Relaxed crystal structures

Cs2Bi2Ga2O7 (P-3m1), relaxed in r2SCAN:
{"group": "P-3m1", "cell": {"a": 5.916, "c": 9.012}, "sites": [["Cs", "2d", "1/3", "2/3", 0.4081], ["Bi", "2d", "1/3", "2/3", 0.8553], ["Ga", "2c", 0, 0, 0.2004], ["O", "1a", 0, 0, 0], ["O", "6i", 0.1681, 0.8319, 0.7248]]}

BiGaO3 (R-3), relaxed in r2SCAN:
{"group": "R-3", "cell": {"a": 5.128, "c": 20.397}, "sites": [["Bi", "6c", 0, 0, 0.1013], ["Ga", "6c", 0, 0, 0.3335], ["O", "18f", 0.3593, 0.0004, 0.0534]]}

CsBi2GaO5 (C2/m), relaxed in r2SCAN:
{"group": "C2/m", "cell": {"a": 10.41, "b": 6.03, "c": 12.677, "beta": 118.54}, "sites": [["Cs", "4i", 0.1253, 0, 0.43], ["Bi", "4i", 0.6592, 0, 0.2128], ["Bi", "4i", 0.1126, 0, 0.9445], ["Ga", "4i", 0.3663, 0, 0.2667], ["O", "4i", 0.3076, 0, 0.1003], ["O", "4i", 0.5669, 0, 0.3278], ["O", "8j", 0.3073, 0.2483, 0.315], ["O", "4g", 0, 0.2222, 0]]}
